Relaxed structures from a DFT study of an adlayer of CHC on Si/Ti-terminated Ti5Si3(0001)

They can include metastable forms and reference structures, such as a clean host or a free molecule. Learned potentials proposed many of the starting structures, and made any amorphous part.

A slab (C24H12Si36Ti54, net moment 1.1 μB), relaxed in rev-vdW-DF2 with the first 48 atoms held:
126
Lattice="12.894 0 0 -6.447 11.1665 0 0 0 25" pbc="T T F"
Si 6.447 0.807 6
Si 2.525 1.458 6
Si 10.369 1.458 6
Ti 0 1.858 6
Ti 4.838 2.793 6
Ti 8.056 2.793 6
Si 0 4.529 6
Si 3.922 5.18 6
Si 8.972 5.18 6
Ti 6.447 5.58 6
Ti -1.609 6.515 6
Ti 1.609 6.515 6
Si 6.447 8.251 6
Si -2.525 8.902 6
Si 2.525 8.902 6
Ti 0 9.303 6
Ti -4.838 10.237 6
Ti 4.838 10.237 6
Ti 4.298 0 7.276
Ti 8.596 0 7.276
Ti -2.149 3.722 7.276
Ti 2.149 3.722 7.276
Ti -4.298 7.444 7.276
Ti 4.298 7.444 7.276
Ti 1.609 0.929 8.552
Ti 11.285 0.929 8.552
Ti 6.447 1.864 8.552
Si 3.922 2.264 8.552
Si 8.972 2.264 8.552
Si 0 2.915 8.552
Ti 4.838 4.651 8.552
Ti 8.056 4.651 8.552
Ti 0 5.586 8.552
Si -2.525 5.987 8.552
Si 2.525 5.987 8.552
Si 6.447 6.637 8.552
Ti -1.609 8.373 8.552
Ti 1.609 8.373 8.552
Ti 6.447 9.308 8.552
Si -3.922 9.709 8.552
Si 3.922 9.709 8.552
Si 0 10.36 8.552
Ti 4.298 0 9.829
Ti 8.596 0 9.829
Ti -2.149 3.722 9.829
Ti 2.149 3.722 9.829
Ti -4.298 7.444 9.829
Ti 4.298 7.444 9.829
Ti 0.014 1.776 10.889
Ti -1.488 6.51 10.946
Ti 4.893 10.243 10.914
Si 10.314 1.492 10.961
Ti 4.849 2.688 11.014
Si 3.974 5.157 10.996
Ti 6.555 5.63 10.991
Ti 0.069 9.237 10.96
Ti -4.885 10.274 11.046
Si -2.485 8.877 11.067
Si 6.418 0.701 11.231
Si 2.553 1.44 11.247
Si 0.029 4.448 11.244
Si 2.589 8.916 11.224
Ti 7.974 2.817 11.329
Si 9.066 5.227 11.272
Si 6.488 8.25 11.266
Ti 1.668 6.482 11.359
Ti 8.63 0.148 12.5
Ti 4.274 7.326 12.499
Ti 2.349 3.83 12.562
Ti -4.187 7.766 12.622
Ti -2.368 10.922 12.574
Ti 10.619 3.491 12.701
Ti 11.508 0.772 13.102
Ti 5.363 4.371 13.056
Si 0.007 2.873 13.158
Si -2.497 6.02 13.215
Si 3.891 9.771 13.247
Si -0.044 10.282 13.28
Si 6.479 6.703 13.43
Si 3.897 2.18 13.489
Ti -1.166 8.08 13.518
Ti 1.486 0.926 13.83
Ti 6.328 1.667 13.835
Ti 8.161 4.863 13.918
Ti 0.04 5.298 13.947
Ti 1.816 8.396 13.904
Si 2.59 5.93 14.005
Ti 6.351 9.43 13.961
Si 8.692 2.387 14.123
C 7.606 0.128 14.423
C 1.209 3.465 14.417
C 4.021 8.341 14.398
C 10.361 1.805 14.484
C 3.968 4.858 14.479
C 4.448 0.749 14.634
C 10.118 4.659 14.56
C 7.968 6.929 14.619
C -3.176 11.138 14.589
C 2.319 2.679 14.736
C 5.257 7.737 14.68
C -4.795 8.332 14.654
C 2.144 10.365 14.719
C 6.165 3.676 14.811
Si -3.24 9.315 14.804
C 12.448 0.461 14.907
C -1.531 4.297 14.989
C 0.251 7.345 14.966
C 11.148 1.002 15.319
C 7.386 3.165 15.331
C 5.1 4.57 15.277
C 1.39 6.573 15.297
H 5.284 0.566 15.361
H 8.473 6.244 15.371
C -1.707 8.658 15.42
C -5.832 10.884 15.372
H 2.886 10.54 15.507
H 5.368 7.106 15.574
H 2.9 2.86 15.652
H -1.372 3.568 15.796
C -0.917 7.608 15.781
H 5.357 5.241 16.116
H 10.71 0.526 16.21
H 1.671 6.383 16.342
H 7.571 3.02 16.405
H -5.493 10.691 16.396
H -1.228 6.84 16.514

A slab (C24H12Si36Ti54, net moment 1.1 μB), relaxed in rev-vdW-DF2 with the first 48 atoms held:
126
Lattice="12.894 0 0 -6.447 11.1665 0 0 0 25" pbc="T T F"
Si 6.447 0.807 6
Si 2.525 1.458 6
Si 10.369 1.458 6
Ti 0 1.858 6
Ti 4.838 2.793 6
Ti 8.056 2.793 6
Si 0 4.529 6
Si 3.922 5.18 6
Si 8.972 5.18 6
Ti 6.447 5.58 6
Ti -1.609 6.515 6
Ti 1.609 6.515 6
Si 6.447 8.251 6
Si -2.525 8.902 6
Si 2.525 8.902 6
Ti 0 9.303 6
Ti -4.838 10.237 6
Ti 4.838 10.237 6
Ti 4.298 0 7.276
Ti 8.596 0 7.276
Ti -2.149 3.722 7.276
Ti 2.149 3.722 7.276
Ti -4.298 7.444 7.276
Ti 4.298 7.444 7.276
Ti 1.609 0.929 8.552
Ti 11.285 0.929 8.552
Ti 6.447 1.864 8.552
Si 3.922 2.264 8.552
Si 8.972 2.264 8.552
Si 0 2.915 8.552
Ti 4.838 4.651 8.552
Ti 8.056 4.651 8.552
Ti 0 5.586 8.552
Si -2.525 5.987 8.552
Si 2.525 5.987 8.552
Si 6.447 6.637 8.552
Ti -1.609 8.373 8.552
Ti 1.609 8.373 8.552
Ti 6.447 9.308 8.552
Si -3.922 9.709 8.552
Si 3.922 9.709 8.552
Si 0 10.36 8.552
Ti 4.298 0 9.829
Ti 8.596 0 9.829
Ti -2.149 3.722 9.829
Ti 2.149 3.722 9.829
Ti -4.298 7.444 9.829
Ti 4.298 7.444 9.829
Ti 0.076 1.835 10.982
Ti 4.883 2.789 11.042
Ti 8.036 2.783 10.968
Ti -1.613 6.428 10.966
Si -2.515 8.9 10.968
Ti 0.069 9.312 10.953
Ti 4.92 10.235 10.992
Si 10.415 1.442 11.059
Si 8.983 5.144 11.134
Si 3.929 5.17 11.076
Si 6.465 0.779 11.245
Si 2.597 1.463 11.2
Si -0.033 4.453 11.238
Ti 6.472 5.59 11.184
Ti 1.487 6.579 11.225
Si 6.428 8.216 11.183
Si 2.583 8.953 11.165
Ti -4.844 10.236 11.196
Ti -4.286 7.552 12.376
Ti 10.56 3.52 12.524
Ti 2.193 3.889 12.527
Ti 4.036 7.27 12.535
Ti 8.715 0.329 12.605
Ti -2.236 10.843 12.709
Ti -1.191 8.112 13.018
Si -0.057 2.891 13.311
Si -2.588 5.984 13.335
Si 3.874 9.73 13.308
Si 0.056 10.36 13.332
Si 3.847 2.319 13.414
Ti 11.594 0.713 13.484
Ti 7.959 4.492 13.491
Ti 1.621 8.395 13.63
Ti 1.593 0.9 13.709
Ti 6.369 2.007 13.679
Si 6.652 6.54 13.844
Ti 6.305 9.041 13.838
Ti 4.791 4.786 13.861
Ti -0.17 5.463 13.856
Si 2.265 5.961 14.19
C 5.103 7.314 14.271
C 8.039 7.837 14.345
Si -3.981 9.537 14.255
C 3.397 0.687 14.45
C 1.129 3.985 14.408
C 8.734 6.529 14.39
C 9.662 3.799 14.488
C -2.051 4.575 14.544
C -2.185 9.228 14.511
C 4.705 1.036 14.628
C 8.034 1.032 14.573
C 4.165 8.338 14.577
C 1.941 2.871 14.692
C 6.444 3.681 14.694
C -0.172 7.748 14.749
C 1.295 10.817 14.651
Si 9.559 1.993 14.776
C -6.401 11.095 14.935
C 6.572 4.999 15.109
C 0.893 6.978 15.247
C -1.44 8.293 15.252
C -5.287 10.361 15.335
C 11.082 1.349 15.407
H -1.285 4.479 15.368
H 9.098 6.238 15.384
H 1.717 10.149 15.439
H 5.324 0.977 15.548
H 2.609 2.908 15.569
H 3.642 8.358 15.55
C 3.262 5.432 15.656
C 11.817 0.278 15.783
H 6.726 5.373 16.131
H -1.927 7.735 16.069
C 4.129 4.814 16.282
H 1.128 6.871 16.316
H -5.118 10.176 16.408
H 5.05 10.712 16.551
H 4.75 4.327 17.008

A slab (C24H12Si36Ti54, net moment 1 μB), relaxed in rev-vdW-DF2 with the first 48 atoms held:
126
Lattice="12.894 0 0 -6.447 11.1665 0 0 0 25" pbc="T T F"
Si 6.447 0.807 6
Si 2.525 1.458 6
Si 10.369 1.458 6
Ti 0 1.858 6
Ti 4.838 2.793 6
Ti 8.056 2.793 6
Si 0 4.529 6
Si 3.922 5.18 6
Si 8.972 5.18 6
Ti 6.447 5.58 6
Ti -1.609 6.515 6
Ti 1.609 6.515 6
Si 6.447 8.251 6
Si -2.525 8.902 6
Si 2.525 8.902 6
Ti 0 9.303 6
Ti -4.838 10.237 6
Ti 4.838 10.237 6
Ti 4.298 0 7.276
Ti 8.596 0 7.276
Ti -2.149 3.722 7.276
Ti 2.149 3.722 7.276
Ti -4.298 7.444 7.276
Ti 4.298 7.444 7.276
Ti 1.609 0.929 8.552
Ti 11.285 0.929 8.552
Ti 6.447 1.864 8.552
Si 3.922 2.264 8.552
Si 8.972 2.264 8.552
Si 0 2.915 8.552
Ti 4.838 4.651 8.552
Ti 8.056 4.651 8.552
Ti 0 5.586 8.552
Si -2.525 5.987 8.552
Si 2.525 5.987 8.552
Si 6.447 6.637 8.552
Ti -1.609 8.373 8.552
Ti 1.609 8.373 8.552
Ti 6.447 9.308 8.552
Si -3.922 9.709 8.552
Si 3.922 9.709 8.552
Si 0 10.36 8.552
Ti 4.298 0 9.829
Ti 8.596 0 9.829
Ti -2.149 3.722 9.829
Ti 2.149 3.722 9.829
Ti -4.298 7.444 9.829
Ti 4.298 7.444 9.829
Ti -1.602 6.486 10.93
Ti 4.966 10.246 10.893
Si 10.4 1.46 11.01
Ti 0.082 1.848 10.993
Ti 4.88 2.754 11.016
Si 3.96 5.143 10.952
Ti 6.511 5.525 10.961
Si -2.512 8.933 10.958
Ti 0.107 9.319 11.007
Ti 8.027 2.819 11.128
Si -0.012 4.51 11.145
Si 6.482 0.766 11.237
Si 9.03 5.164 11.213
Ti 1.538 6.585 11.18
Si 6.419 8.144 11.241
Si 2.629 8.937 11.218
Si 2.599 1.451 11.296
Ti -4.916 10.225 11.28
Ti -4.209 7.628 12.405
Ti 2.244 4.002 12.488
Ti 10.67 3.539 12.559
Ti 8.851 0.284 12.745
Ti 4.17 7.025 12.717
Ti -2.311 10.765 12.821
Ti -1.254 8.143 13.045
Ti 11.762 0.698 13.122
Si 3.971 9.657 13.125
Ti 5.298 4.383 13.323
Si -2.62 5.998 13.301
Si 6.523 6.583 13.32
Si 3.821 2.351 13.365
Si 0.059 10.447 13.357
Si 0.138 2.998 13.523
Ti -0.263 5.628 13.623
Ti 8.146 4.59 13.73
Ti 1.667 8.561 13.735
Ti 6.404 1.857 13.829
Si 2.033 6.203 13.84
Ti 1.685 0.88 13.949
Ti 6.277 8.998 13.932
C 3.566 5.289 13.975
C 7.85 7.612 14.345
C 3.499 3.954 14.413
Si -4.128 9.543 14.361
C -1.814 4.607 14.516
C 3.863 8.395 14.464
C 7.588 0.516 14.575
C 10.302 0.834 14.636
C 3.591 0.874 14.574
C 8.76 6.516 14.58
C -2.32 9.145 14.593
Si 9.08 2.242 14.655
C 6.502 3.768 14.746
C 9.979 3.807 14.656
C 1.492 10.387 14.703
C -0.183 7.752 14.75
C 6.144 10.97 14.806
C 4.92 0.685 14.915
C 4.937 7.733 14.975
C 0.741 2.579 15.214
C 0.891 6.929 15.196
H -0.96 4.704 15.275
C -1.468 8.253 15.293
C 11.469 0.575 15.367
C 7.529 3.147 15.424
H 3.096 3.657 15.389
C -5.553 10.428 15.378
H -3.46 6.628 15.45
H 1.944 9.819 15.551
H 4.947 6.957 15.747
H 5.185 0.031 15.764
C 1.489 2.054 16.066
H -1.877 7.678 16.141
H 11.682 1.185 16.258
H 1.133 6.736 16.25
H 7.59 3.125 16.525
H -5.46 10.285 16.463
H 2.023 1.841 16.974

A slab (C26H13Si36Ti54, net moment 1.1 μB), relaxed in rev-vdW-DF2 with the first 48 atoms held:
129
Lattice="12.894 0 0 -6.447 11.1665 0 0 0 25" pbc="T T F"
Si 6.447 0.807 6
Si 2.525 1.458 6
Si 10.369 1.458 6
Ti 0 1.858 6
Ti 4.838 2.793 6
Ti 8.056 2.793 6
Si 0 4.529 6
Si 3.922 5.18 6
Si 8.972 5.18 6
Ti 6.447 5.58 6
Ti -1.609 6.515 6
Ti 1.609 6.515 6
Si 6.447 8.251 6
Si -2.525 8.902 6
Si 2.525 8.902 6
Ti 0 9.303 6
Ti -4.838 10.237 6
Ti 4.838 10.237 6
Ti 4.298 0 7.276
Ti 8.596 0 7.276
Ti -2.149 3.722 7.276
Ti 2.149 3.722 7.276
Ti -4.298 7.444 7.276
Ti 4.298 7.444 7.276
Ti 1.609 0.929 8.552
Ti 11.285 0.929 8.552
Ti 6.447 1.864 8.552
Si 3.922 2.264 8.552
Si 8.972 2.264 8.552
Si 0 2.915 8.552
Ti 4.838 4.651 8.552
Ti 8.056 4.651 8.552
Ti 0 5.586 8.552
Si -2.525 5.987 8.552
Si 2.525 5.987 8.552
Si 6.447 6.637 8.552
Ti -1.609 8.373 8.552
Ti 1.609 8.373 8.552
Ti 6.447 9.308 8.552
Si -3.922 9.709 8.552
Si 3.922 9.709 8.552
Si 0 10.36 8.552
Ti 4.298 0 9.829
Ti 8.596 0 9.829
Ti -2.149 3.722 9.829
Ti 2.149 3.722 9.829
Ti -4.298 7.444 9.829
Ti 4.298 7.444 9.829
Ti 7.948 2.858 10.947
Si 0.008 4.582 10.94
Ti 1.62 6.565 10.915
Ti 4.838 2.828 10.987
Ti -1.624 6.582 11.035
Ti 0 9.222 10.986
Ti -4.858 10.254 10.985
Ti 4.871 10.321 11.003
Si 6.408 0.826 11.064
Si 2.551 1.467 11.086
Ti -0.034 1.85 11.112
Si 6.464 8.277 11.128
Si 2.587 8.941 11.144
Si -2.554 8.95 11.101
Si 9.031 5.182 11.178
Si 10.256 1.522 11.267
Si 3.883 5.179 11.282
Ti 6.451 5.618 11.29
Ti 1.929 3.699 12.499
Ti -4.235 7.482 12.45
Ti -1.804 3.909 12.643
Ti 4.445 7.462 12.559
Ti -2.004 11.084 12.606
Ti 1.907 11.133 12.551
Ti 0.049 6.298 13.129
Si 8.773 2.277 13.284
Si 2.443 5.994 13.302
Si 3.877 9.702 13.333
Ti 1.517 0.796 13.388
Ti 6.157 2.265 13.474
Si 0.17 9.602 13.554
Ti 8.27 4.712 13.724
Si -2.373 6.082 13.706
Ti 6.513 9.413 13.655
Si -0.102 2.502 13.76
C 0.063 4.305 13.789
Si 6.557 6.684 13.806
Ti -1.925 8.467 13.802
Ti 10.893 0.86 14.113
Ti 4.653 4.839 14.072
C 6.941 0.091 14.157
Si 3.398 2.546 14.232
Si -4.002 9.858 14.214
C 3.259 0.604 14.287
C 7.887 8.008 14.337
C 10.016 3.058 14.357
C 1.179 4.92 14.361
C 4.583 1.038 14.537
C 3.591 6.694 14.506
C 0.08 7.983 14.513
C 7.663 1.156 14.559
C 6.498 3.902 14.58
C -3.89 7.058 14.567
C 4.901 7.101 14.743
C 6.424 11.062 14.706
C 10.165 4.397 14.765
Ti 2.193 8.248 14.82
C -0.893 7 14.917
C 0.033 1.213 15.146
C 6.696 5.175 15.123
C 3.249 10.173 15.071
H 1.541 4.75 15.38
H 5.066 0.838 15.507
H 8.128 1.302 15.543
H -3.682 6.79 15.609
H -2.162 4.616 15.688
H 5.18 7.536 15.716
C -2.981 9.466 15.693
C 10.01 0.045 15.83
C 3.536 3.503 15.808
H -0.938 6.579 15.93
H 0.211 1.545 16.178
H 6.674 5.451 16.188
C -1.947 9.215 16.316
C 3.827 4.577 16.364
H 9.798 0.229 16.886
C 2.169 7.932 16.868
H -1.105 9.036 16.96
H 3.869 5.389 17.073
C 2.108 7.725 18.079
H 2.05 7.559 19.137

A slab (C26H13Si36Ti54, net moment 1.2 μB), relaxed in rev-vdW-DF2 with the first 48 atoms held:
129
Lattice="12.894 0 0 -6.447 11.1665 0 0 0 25" pbc="T T F"
Si 6.447 0.807 6
Si 2.525 1.458 6
Si 10.369 1.458 6
Ti 0 1.858 6
Ti 4.838 2.793 6
Ti 8.056 2.793 6
Si 0 4.529 6
Si 3.922 5.18 6
Si 8.972 5.18 6
Ti 6.447 5.58 6
Ti -1.609 6.515 6
Ti 1.609 6.515 6
Si 6.447 8.251 6
Si -2.525 8.902 6
Si 2.525 8.902 6
Ti 0 9.303 6
Ti -4.838 10.237 6
Ti 4.838 10.237 6
Ti 4.298 0 7.276
Ti 8.596 0 7.276
Ti -2.149 3.722 7.276
Ti 2.149 3.722 7.276
Ti -4.298 7.444 7.276
Ti 4.298 7.444 7.276
Ti 1.609 0.929 8.552
Ti 11.285 0.929 8.552
Ti 6.447 1.864 8.552
Si 3.922 2.264 8.552
Si 8.972 2.264 8.552
Si 0 2.915 8.552
Ti 4.838 4.651 8.552
Ti 8.056 4.651 8.552
Ti 0 5.586 8.552
Si -2.525 5.987 8.552
Si 2.525 5.987 8.552
Si 6.447 6.637 8.552
Ti -1.609 8.373 8.552
Ti 1.609 8.373 8.552
Ti 6.447 9.308 8.552
Si -3.922 9.709 8.552
Si 3.922 9.709 8.552
Si 0 10.36 8.552
Ti 4.298 0 9.829
Ti 8.596 0 9.829
Ti -2.149 3.722 9.829
Ti 2.149 3.722 9.829
Ti -4.298 7.444 9.829
Ti 4.298 7.444 9.829
Ti -0.013 1.851 11.011
Ti 8.005 2.82 11.041
Si 3.928 5.19 11.02
Ti 1.562 6.508 10.999
Ti 4.865 10.264 11.004
Si 10.335 1.457 11.079
Ti 4.817 2.729 11.119
Si 8.979 5.199 11.076
Ti 6.476 5.597 11.06
Ti -1.586 6.495 11.145
Si -2.517 8.873 11.084
Si 2.565 8.87 11.068
Ti 0.02 9.268 11.075
Ti -4.844 10.231 11.102
Si 6.458 0.738 11.214
Si 2.516 1.477 11.166
Si 0.005 4.494 11.214
Si 6.431 8.247 11.195
Ti 10.644 3.802 12.471
Ti 2.239 3.891 12.542
Ti -4.225 7.414 12.529
Ti 4.241 7.42 12.531
Ti -2.193 11.063 12.505
Ti 2.306 10.931 12.562
Si 8.957 2.068 13.32
Ti 5.026 4.455 13.295
Ti 11.391 0.842 13.44
Si -0.146 2.977 13.364
Ti 1.527 8.214 13.394
Si 3.768 2.236 13.548
Ti 8.014 4.487 13.516
Si 6.353 6.483 13.532
Ti 1.43 0.891 13.615
Ti -1.548 8.312 13.621
Si -0.099 10.258 13.637
Ti 6.338 1.806 13.711
Si -2.569 5.941 13.809
Ti 6.385 9.119 13.772
Ti 0.082 5.523 13.864
Si -3.953 9.715 13.976
C 3.23 0.417 14.322
C 10.643 2.481 14.28
Si 2.74 5.827 14.272
C 3.237 7.637 14.271
C 1.16 3.881 14.428
C 7.614 7.647 14.37
C 9.67 3.435 14.538
C 1.989 10.078 14.464
C 7.634 0.096 14.557
C 4.536 0.841 14.634
C 8.435 6.478 14.602
C 2.075 2.819 14.651
C 6.39 3.565 14.666
C 0.1 7.337 14.702
C 4.388 8.312 14.767
C 6.257 10.868 14.83
Si 3.821 10.1 14.915
C 6.306 4.9 14.981
C 0.09 8.631 15.079
C 0.06 0.919 15.273
H 7.703 0.799 15.416
C -1.77 5.473 15.428
C -3.069 9.05 15.434
H 9.37 3.796 15.538
H 5.015 0.623 15.604
H 2.643 2.826 15.6
H 8.809 6.367 15.635
H 4.955 7.844 15.593
C 3.097 5.441 16.044
H 6.337 5.386 15.963
H 0.256 9.117 16.043
H -0.133 1.521 16.159
C -0.878 5.087 16.195
C -2.366 8.458 16.25
C 3.86 10.759 16.632
H -0.211 4.775 16.976
H -1.815 7.96 17.023
C 3.377 5.243 17.216
C 10.235 0.099 17.739
H 3.628 5.07 18.243
H 10.185 0.526 18.72

A slab (C26H13Si36Ti54, net moment 1.2 μB), relaxed in rev-vdW-DF2 with the first 48 atoms held:
129
Lattice="12.894 0 0 -6.447 11.1665 0 0 0 25" pbc="T T F"
Si 6.447 0.807 6
Si 2.525 1.458 6
Si 10.369 1.458 6
Ti 0 1.858 6
Ti 4.838 2.793 6
Ti 8.056 2.793 6
Si 0 4.529 6
Si 3.922 5.18 6
Si 8.972 5.18 6
Ti 6.447 5.58 6
Ti -1.609 6.515 6
Ti 1.609 6.515 6
Si 6.447 8.251 6
Si -2.525 8.902 6
Si 2.525 8.902 6
Ti 0 9.303 6
Ti -4.838 10.237 6
Ti 4.838 10.237 6
Ti 4.298 0 7.276
Ti 8.596 0 7.276
Ti -2.149 3.722 7.276
Ti 2.149 3.722 7.276
Ti -4.298 7.444 7.276
Ti 4.298 7.444 7.276
Ti 1.609 0.929 8.552
Ti 11.285 0.929 8.552
Ti 6.447 1.864 8.552
Si 3.922 2.264 8.552
Si 8.972 2.264 8.552
Si 0 2.915 8.552
Ti 4.838 4.651 8.552
Ti 8.056 4.651 8.552
Ti 0 5.586 8.552
Si -2.525 5.987 8.552
Si 2.525 5.987 8.552
Si 6.447 6.637 8.552
Ti -1.609 8.373 8.552
Ti 1.609 8.373 8.552
Ti 6.447 9.308 8.552
Si -3.922 9.709 8.552
Si 3.922 9.709 8.552
Si 0 10.36 8.552
Ti 4.298 0 9.829
Ti 8.596 0 9.829
Ti -2.149 3.722 9.829
Ti 2.149 3.722 9.829
Ti -4.298 7.444 9.829
Ti 4.298 7.444 9.829
Ti -0.012 1.849 11.013
Ti 8.004 2.82 11.046
Si 3.928 5.191 11.022
Ti 1.559 6.511 11.004
Ti 4.866 10.264 11.003
Si 10.334 1.457 11.079
Ti 4.815 2.728 11.119
Si 8.978 5.199 11.076
Ti 6.476 5.596 11.06
Ti -1.587 6.488 11.131
Si -2.518 8.874 11.063
Si 2.567 8.87 11.077
Ti 0.027 9.27 11.063
Ti -4.845 10.234 11.084
Si 6.457 0.735 11.222
Si 2.515 1.474 11.168
Si 0.007 4.491 11.216
Si 6.435 8.248 11.2
Ti 10.647 3.814 12.474
Ti 2.243 3.889 12.542
Ti -4.214 7.418 12.531
Ti 4.247 7.421 12.534
Ti -2.205 11.052 12.513
Ti 2.308 10.935 12.571
Si 8.966 2.071 13.329
Ti 5.035 4.454 13.292
Ti 11.392 0.834 13.439
Si -0.151 2.967 13.373
Ti 1.529 8.214 13.413
Si 3.771 2.233 13.547
Ti 8.025 4.49 13.52
Si 6.364 6.485 13.53
Ti 1.433 0.877 13.625
Ti -1.53 8.305 13.562
Si -0.1 10.261 13.627
Ti 6.344 1.803 13.715
Si -2.562 5.957 13.841
Ti 6.393 9.12 13.774
Ti 0.09 5.505 13.867
Si -3.928 9.685 14.044
C 3.238 0.406 14.327
C 10.663 2.491 14.27
Si 2.748 5.824 14.271
C 3.244 7.635 14.274
C 1.165 3.867 14.429
C 7.62 7.649 14.374
C 9.684 3.438 14.541
C 1.98 10.07 14.478
C 7.627 0.088 14.566
C 4.541 0.847 14.634
C 2.089 2.81 14.646
C 8.433 6.475 14.61
C 6.397 3.564 14.666
C 0.107 7.317 14.707
C 4.394 8.314 14.769
C 6.252 10.865 14.835
Si 3.819 10.099 14.917
C 6.31 4.898 14.982
C 0.046 8.594 15.103
C 0.065 0.918 15.273
C -2.62 8.795 15.291
H 7.692 0.797 15.42
H 9.398 3.796 15.545
C -1.765 5.491 15.454
H 5.026 0.635 15.603
H 2.655 2.82 15.595
H 8.798 6.357 15.645
H 4.959 7.846 15.597
C 3.11 5.432 16.042
H 6.338 5.385 15.963
H 0.163 9.086 16.07
C -3.485 9.302 16.063
H -0.14 1.52 16.157
C -0.864 5.13 16.22
C 3.863 10.759 16.634
H -4.075 9.594 16.917
H -0.185 4.853 17.004
C 3.387 5.229 17.213
C 10.242 0.096 17.742
H 3.634 5.052 18.24
H 10.192 0.521 18.724

A slab (Si36Ti54, net moment 1.9 μB), relaxed in rev-vdW-DF2 with the first 48 atoms held:
90
Lattice="12.894 0 0 -6.447 11.1665 0 0 0 25" pbc="T T F"
Si 6.447 0.807 6
Si 2.525 1.458 6
Si 10.369 1.458 6
Ti 0 1.858 6
Ti 4.838 2.793 6
Ti 8.056 2.793 6
Si 0 4.529 6
Si 3.922 5.18 6
Si 8.972 5.18 6
Ti 6.447 5.58 6
Ti -1.609 6.515 6
Ti 1.609 6.515 6
Si 6.447 8.251 6
Si -2.525 8.902 6
Si 2.525 8.902 6
Ti 0 9.303 6
Ti -4.838 10.237 6
Ti 4.838 10.237 6
Ti 4.298 0 7.276
Ti 8.596 0 7.276
Ti -2.149 3.722 7.276
Ti 2.149 3.722 7.276
Ti -4.298 7.444 7.276
Ti 4.298 7.444 7.276
Ti 1.609 0.929 8.552
Ti 11.285 0.929 8.552
Ti 6.447 1.864 8.552
Si 3.922 2.264 8.552
Si 8.972 2.264 8.552
Si 0 2.915 8.552
Ti 4.838 4.651 8.552
Ti 8.056 4.651 8.552
Ti 0 5.586 8.552
Si -2.525 5.987 8.552
Si 2.525 5.987 8.552
Si 6.447 6.637 8.552
Ti -1.609 8.373 8.552
Ti 1.609 8.373 8.552
Ti 6.447 9.308 8.552
Si -3.922 9.709 8.552
Si 3.922 9.709 8.552
Si 0 10.36 8.552
Ti 4.298 0 9.829
Ti 8.596 0 9.829
Ti -2.149 3.722 9.829
Ti 2.149 3.722 9.829
Ti -4.298 7.444 9.829
Ti 4.298 7.444 9.829
Si 6.447 0.772 11.093
Si 2.555 1.475 11.093
Si 10.338 1.476 11.094
Ti 0 1.826 11.082
Ti 4.866 2.809 11.082
Ti 8.028 2.809 11.08
Si 0 4.495 11.092
Si 3.891 5.198 11.093
Si 9.002 5.197 11.093
Ti 6.447 5.548 11.082
Ti -1.582 6.531 11.081
Ti 1.581 6.532 11.08
Si 6.447 8.217 11.092
Si -2.556 8.92 11.094
Si 2.555 8.92 11.093
Ti 0 9.27 11.082
Ti -4.866 10.254 11.081
Ti 4.866 10.254 11.081
Ti 4.299 0.002 12.54
Ti 8.596 -0.001 12.539
Ti -2.147 3.723 12.539
Ti 2.148 3.721 12.54
Ti 4.3 7.446 12.54
Ti 8.594 7.444 12.54
Ti 1.627 0.939 13.471
Ti 11.268 0.94 13.471
Ti 6.448 1.846 13.47
Ti 4.821 4.662 13.471
Ti 8.074 4.662 13.471
Ti 0 5.568 13.469
Ti -1.627 8.384 13.471
Ti 1.628 8.385 13.471
Ti 6.448 9.29 13.469
Si 3.958 2.286 13.674
Si 8.937 2.286 13.671
Si 0 2.874 13.675
Si -2.489 6.008 13.673
Si 2.49 6.008 13.669
Si 6.447 6.596 13.676
Si -3.956 9.729 13.671
Si 3.959 9.73 13.674
Si 0 10.319 13.674
